Relaxed structures: I-42d ZnSnP2(110) on Cmcm InBr(110)

2 cells of ZnSnP2(110) on 3 of InBr(110), with [1-10] along [1-12]; the film is strained by +0.1% and −1.4% in the plane and +0.7% along its normal. The learned potential PET-MAD placed the film on the substrate, for up to three pairs of terminations. DFT then relaxed up to 6 Å on each side of the interface, with the rest of the substrate held and the rest of the film rigid, and the same atoms of each slab alone.

The interface (36 Br, 36 In, 48 P, 24 Sn and 24 Zn atoms), relaxed in r2SCAN+rVV10:
168
Lattice="4.5398 6.509 0 -9.0797 6.509 0 0 0 64" pbc="T T F"
In -1.139 2.464 7.666
In -5.679 8.973 7.666
In -1.139 8.973 7.666
Br -5.68 6.161 8.533
Br -1.14 6.161 8.533
Br 3.4 6.161 8.533
Br -3.407 2.763 9.728
Br 1.133 2.763 9.728
Br -3.407 9.272 9.728
In -7.931 6.324 10.665
In -3.391 6.324 10.665
In 1.149 6.324 10.665
In -1.125 4.05 11.903
In -5.665 10.559 11.903
In -1.125 10.559 11.903
Br -1.135 1.255 12.808
Br -5.675 7.764 12.808
Br -1.135 7.764 12.808
Br -3.405 4.277 14.093
Br 1.135 4.277 14.093
Br -3.405 10.786 14.093
In -7.945 7.985 15.124
In -3.405 7.985 15.124
In 1.135 7.985 15.124
In -5.675 5.611 15.998
In -1.135 5.611 15.998
In 3.405 5.611 15.998
Br -1.135 2.81 17.03
Br -5.675 9.319 17.03
Br -1.135 9.319 17.03
Br -7.945 5.832 18.314
Br -3.405 5.832 18.314
Br 1.135 5.832 18.314
In -3.405 3.031 19.346
In 1.135 3.031 19.346
In -3.405 9.54 19.346
In -5.675 7.166 20.22
In -1.135 7.166 20.22
In 3.405 7.166 20.22
Br -5.675 4.365 21.252
Br -1.135 4.365 21.252
Br -5.675 10.874 21.252
Br -7.945 7.387 22.536
Br -3.405 7.387 22.536
Br 1.135 7.387 22.536
In -3.405 4.586 23.568
In 1.135 4.586 23.568
In -3.405 11.095 23.568
In -1.135 2.212 24.442
In -5.675 8.721 24.442
In -1.135 8.721 24.442
Br -5.675 5.92 25.474
Br -1.135 5.92 25.474
Br 3.405 5.92 25.474
Br 1.085 2.458 26.733
Br 1.136 8.923 26.719
Br -3.382 8.961 26.777
In -7.917 6.17 27.687
In 0.891 6.297 27.897
In -3.228 6.081 27.982
In -1.178 10.137 28.52
In -5.921 10.603 28.501
In -0.927 3.743 29.022
Br -1.081 7.515 29.688
Br 2.825 7.497 30.187
Br 1.4 3.134 30.514
Br -5.233 6.646 30.492
Br -3.632 10.11 30.66
Br -1.928 4.654 31.907
In -7.313 5.774 32.522
In -4.709 8.402 32.475
In -2.352 2.063 32.564
P 1.852 5.104 33.788
P -5.026 4.932 33.928
Sn -0.339 8.904 33.921
P -2.723 7.999 34.036
Sn -7.119 9.095 33.96
P -0.416 1.627 34.142
Zn -2.808 5.685 34.198
Zn 3.978 5.835 34.4
P -1.581 4.76 35.965
Sn 0.769 5.688 35.989
Zn -3.778 8.844 36.024
P -3.848 11.228 36.007
Zn -1.538 2.406 36.082
Sn -6.071 5.683 36.094
P -6.064 8.21 36.13
P 0.731 8.203 36.129
P -0.354 1.655 37.981
P -2.622 8.179 37.975
P 1.773 4.784 38.129
Sn -2.651 5.673 38.06
Zn -7.204 8.93 38.066
Zn -0.395 8.926 38.065
Sn -4.964 12.159 38.081
P -4.989 4.782 38.167
P -6.138 8.034 39.98
P 0.672 8.034 39.98
Sn -1.533 2.41 40.066
Zn -6.075 5.667 40.067
Zn 0.735 5.667 40.067
Sn -3.803 8.919 40.066
P -1.495 4.919 40.156
P -3.765 11.428 40.156
P -4.9 4.919 41.983
P 1.909 4.919 41.983
Zn -2.671 5.667 42.071
Sn -7.208 8.919 42.073
Sn -0.398 8.919 42.073
Zn -4.941 12.176 42.071
P -0.463 1.524 42.158
P -2.732 8.033 42.158
P -1.598 4.779 43.987
P -3.868 11.288 43.987
Zn -1.535 2.413 44.075
Sn -6.073 5.665 44.074
Sn 0.737 5.665 44.074
Zn -3.805 8.922 44.075
P -6.034 8.173 44.163
P 0.775 8.173 44.163
P -0.361 1.665 45.99
P -2.631 8.174 45.99
Sn -2.668 5.665 46.08
Zn -7.211 8.921 46.078
Zn -0.401 8.921 46.078
Sn -4.938 12.174 46.08
P -5.002 4.778 46.166
P 1.807 4.778 46.166
P -6.138 8.034 47.995
P 0.672 8.034 47.995
Sn -1.533 2.41 48.081
Zn -6.075 5.667 48.082
Zn 0.735 5.667 48.082
Sn -3.803 8.919 48.081
P -1.495 4.919 48.17
P -3.765 11.428 48.17
P -4.9 4.919 49.997
P 1.909 4.919 49.997
Zn -2.671 5.667 50.086
Sn -7.208 8.919 50.087
Sn -0.398 8.919 50.087
Zn -4.941 12.176 50.086
P -0.463 1.524 50.173
P -2.732 8.033 50.173
P -1.612 4.79 51.997
P -3.882 11.299 51.997
Zn -1.542 2.425 52.069
Sn -6.08 5.663 52.077
Sn 0.729 5.663 52.077
Zn -3.812 8.934 52.069
P -6.052 8.18 52.2
P 0.758 8.18 52.2
P -0.328 1.683 53.988
P -2.598 8.192 53.988
Sn -2.681 5.689 54.111
Sn -4.951 12.198 54.111
P -5.004 4.764 54.162
P 1.805 4.764 54.162
Zn -7.157 8.888 54.228
Zn -0.347 8.888 54.228
Sn -1.894 2.564 55.702
Zn -6.342 5.928 55.678
Zn 0.468 5.928 55.678
Sn -4.164 9.073 55.702
P -1.621 4.969 56.279
P -6.289 8.141 56.336
P 0.521 8.141 56.336
P -3.891 11.478 56.279

The strained slab of I-42d ZnSnP2(110) alone (48 P, 24 Sn and 24 Zn atoms), relaxed in r2SCAN+rVV10:
96
Lattice="4.5398 6.509 0 -9.0797 6.509 0 0 0 35.84" pbc="T T F"
P -0.638 1.628 6.653
P -5.032 4.99 6.713
P 1.778 4.99 6.713
P -2.908 8.137 6.653
Sn 1.483 2.582 7.3
Zn -2.962 5.935 7.344
Zn 3.848 5.935 7.344
Sn -0.787 9.091 7.3
Zn -1.471 2.39 8.778
P -1.617 4.766 8.834
Zn -3.741 8.899 8.778
P -3.887 11.275 8.834
Sn -6.102 5.699 8.877
Sn 0.708 5.699 8.877
P -5.999 8.208 8.997
P 0.811 8.208 8.997
P -0.374 1.675 10.796
P -2.644 8.184 10.796
Sn -2.688 5.669 10.926
Zn -7.218 8.944 10.928
Zn -0.408 8.944 10.928
Sn -4.958 12.179 10.926
P -5.033 4.796 10.989
P 1.777 4.797 10.989
P -6.143 8.04 12.824
P 0.666 8.04 12.824
Sn -1.539 2.416 12.91
Zn -6.081 5.673 12.911
Zn 0.729 5.673 12.911
Sn -3.809 8.925 12.91
P -1.501 4.925 13
P -3.771 11.434 13
P -4.907 4.925 14.826
P 1.903 4.925 14.826
Zn -2.677 5.673 14.915
Sn -7.214 8.925 14.917
Sn -0.404 8.925 14.917
Zn -4.947 12.181 14.915
P -0.469 1.53 15.002
P -2.738 8.039 15.002
P -1.604 4.785 16.831
P -3.874 11.294 16.831
Zn -1.541 2.419 16.918
Sn -6.079 5.671 16.918
Sn 0.731 5.671 16.918
Zn -3.811 8.928 16.918
P -6.04 8.179 17.007
P 0.769 8.179 17.007
P -0.367 1.671 18.834
P -2.637 8.18 18.834
Sn -2.674 5.671 18.924
Zn -7.217 8.927 18.922
Zn -0.407 8.927 18.922
Sn -4.944 12.18 18.924
P -5.008 4.784 19.009
P 1.801 4.784 19.009
P -6.143 8.04 20.838
P 0.666 8.04 20.838
Sn -1.539 2.416 20.925
Zn -6.081 5.673 20.926
Zn 0.729 5.673 20.926
Sn -3.809 8.925 20.925
P -1.501 4.925 21.014
P -3.771 11.434 21.014
P -4.907 4.925 22.841
P 1.903 4.925 22.841
Zn -2.677 5.673 22.929
Sn -7.214 8.925 22.931
Sn -0.404 8.925 22.931
Zn -4.947 12.181 22.929
P -0.469 1.53 23.017
P -2.738 8.039 23.017
P -1.618 4.796 24.841
P -3.888 11.305 24.841
Zn -1.548 2.431 24.913
Sn -6.086 5.669 24.92
Sn 0.723 5.669 24.92
Zn -3.818 8.94 24.913
P -6.058 8.186 25.044
P 0.752 8.186 25.044
P -0.334 1.689 26.832
P -2.604 8.198 26.832
P -5.011 4.77 27.006
P 1.799 4.77 27.006
Sn -2.687 5.695 26.955
Sn -4.957 12.204 26.955
Zn -7.163 8.894 27.072
Zn -0.353 8.894 27.072
Sn -1.9 2.57 28.546
Zn -6.348 5.934 28.522
Zn 0.462 5.934 28.522
Sn -4.17 9.079 28.546
P -1.627 4.975 29.123
P -3.897 11.484 29.123
P -6.295 8.147 29.179
P 0.515 8.147 29.179

The interface (36 Br, 36 In, 48 P, 24 Sn and 24 Zn atoms), relaxed in r2SCAN+rVV10:
168
Lattice="4.5398 6.509 0 -9.0797 6.509 0 0 0 61.44" pbc="T T F"
Br -3.417 2.601 6.586
Br 1.123 2.601 6.586
Br -3.417 9.11 6.586
In -7.952 6.478 7.724
In -3.412 6.478 7.724
In 1.128 6.478 7.724
In -1.134 3.89 8.242
In -5.674 10.399 8.242
In -1.134 10.399 8.242
Br -1.141 1.107 9.51
Br -5.681 7.616 9.51
Br -1.141 7.616 9.51
Br -3.414 4.267 10.799
Br 1.125 4.267 10.799
Br -3.414 10.776 10.799
In -7.945 7.985 11.86
In -3.405 7.985 11.86
In 1.135 7.985 11.86
In -5.675 5.611 12.734
In -1.135 5.611 12.734
In 3.405 5.611 12.734
Br -1.135 2.81 13.765
Br -5.675 9.319 13.765
Br -1.135 9.319 13.765
Br -7.945 5.832 15.05
Br -3.405 5.832 15.05
Br 1.135 5.832 15.05
In -3.405 3.031 16.082
In 1.135 3.031 16.082
In -3.405 9.54 16.082
In -5.675 7.166 16.956
In -1.135 7.166 16.956
In 3.405 7.166 16.956
Br -5.675 4.365 17.987
Br -1.135 4.365 17.987
Br -5.675 10.874 17.987
Br -7.945 7.387 19.272
Br -3.405 7.387 19.272
Br 1.135 7.387 19.272
In -3.405 4.586 20.304
In 1.135 4.586 20.304
In -3.405 11.095 20.304
In -1.135 2.212 21.178
In -5.675 8.721 21.178
In -1.135 8.721 21.178
Br -5.675 5.92 22.209
Br -1.135 5.92 22.209
Br 3.405 5.92 22.209
Br 1.135 2.433 23.494
Br -3.405 8.942 23.494
Br 1.135 8.942 23.494
In -7.945 6.141 24.525
In -3.405 6.141 24.525
In 1.135 6.141 24.525
In -1.135 3.767 25.4
In -5.675 10.276 25.4
In -1.135 10.276 25.4
Br -1.196 0.965 26.461
Br -1.085 7.391 26.47
Br -5.46 7.513 26.575
Br -3.62 4.161 27.474
Br -3.163 10.25 27.725
Br 1.196 4.055 27.781
In 1.438 6.938 28.649
In -3.043 7.496 28.601
In -5.838 5.65 29.061
In 1.224 1.896 29.933
In 3.987 5.737 30.167
Br -2.009 3.137 30.307
Br -5.054 9.275 30.572
Br -0.822 9.052 30.895
In -2.061 5.774 31.049
Sn -6.636 5.714 32.287
P 0.568 2.959 32.482
Sn 0.439 5.488 32.548
P 2.796 6.308 32.518
P -4.071 6.188 32.588
Zn -1.6 2.103 32.745
P -2.03 9.646 32.739
Zn -4.076 8.478 32.801
P -2.827 3.142 34.47
Zn 3.844 5.554 34.519
P -5.107 9.67 34.537
Zn -2.984 5.51 34.58
P -7.505 6.233 34.649
Sn -7.431 8.737 34.609
P -0.72 6.213 34.691
Sn -0.6 8.717 34.651
P -4.12 6.242 36.511
P 2.711 6.235 36.491
Sn -1.775 2.237 36.59
Zn -6.353 5.506 36.576
Zn 0.483 5.496 36.6
Sn -4.041 8.75 36.612
P 0.558 3.139 36.685
P -1.708 9.656 36.695
P -7.399 6.385 38.508
P -0.589 6.385 38.508
Sn -2.924 5.5 38.594
Zn -7.462 8.752 38.595
Zn -0.652 8.752 38.595
Sn -5.194 12.009 38.594
P -2.962 2.991 38.684
P -5.232 9.5 38.684
P 0.444 2.991 40.511
P -1.826 9.499 40.511
Zn -1.786 2.243 40.599
Sn -6.328 5.5 40.601
Sn 0.481 5.5 40.601
Zn -4.056 8.752 40.599
P -3.994 6.386 40.686
P 2.816 6.386 40.686
P -2.859 3.131 42.515
P -5.129 9.64 42.515
Zn -2.922 5.497 42.603
Sn -7.464 8.754 42.602
Sn -0.654 8.754 42.602
Zn -5.192 12.006 42.603
P -7.502 6.246 42.691
P -0.692 6.246 42.691
P -4.096 6.245 44.518
P 2.714 6.245 44.518
Sn -1.788 2.245 44.608
Zn -6.326 5.498 44.606
Zn 0.484 5.498 44.606
Sn -4.059 8.754 44.608
P 0.546 3.132 44.694
P -1.724 9.641 44.694
P -7.399 6.385 46.523
P -0.589 6.385 46.523
Sn -2.924 5.5 46.609
Zn -7.462 8.752 46.61
Zn -0.652 8.752 46.61
Sn -5.194 12.009 46.609
P -2.962 2.991 46.699
P -5.232 9.5 46.699
P 0.444 2.991 48.525
P -1.826 9.499 48.525
Zn -1.786 2.243 48.614
Sn -6.328 5.5 48.616
Sn 0.481 5.5 48.616
Zn -4.056 8.752 48.614
P -3.994 6.386 48.701
P 2.816 6.386 48.701
P -2.844 3.12 50.525
P -5.114 9.629 50.525
Zn -2.915 5.485 50.597
Sn -7.456 8.755 50.605
Sn -0.646 8.755 50.605
Zn -5.184 11.994 50.597
P -7.484 6.239 50.728
P -0.675 6.239 50.728
P -4.129 6.226 52.516
P 2.681 6.226 52.516
Sn -1.775 2.221 52.639
Sn -4.045 8.73 52.639
P 0.548 3.146 52.69
P -1.722 9.655 52.69
Zn -6.379 5.531 52.757
Zn 0.431 5.531 52.757
Sn -2.563 5.345 54.23
Zn -7.194 8.491 54.206
Zn -0.384 8.491 54.206
Sn -4.832 11.854 54.23
P -2.835 2.941 54.807
P -5.105 9.45 54.807
P -7.248 6.278 54.864
P -0.438 6.278 54.864
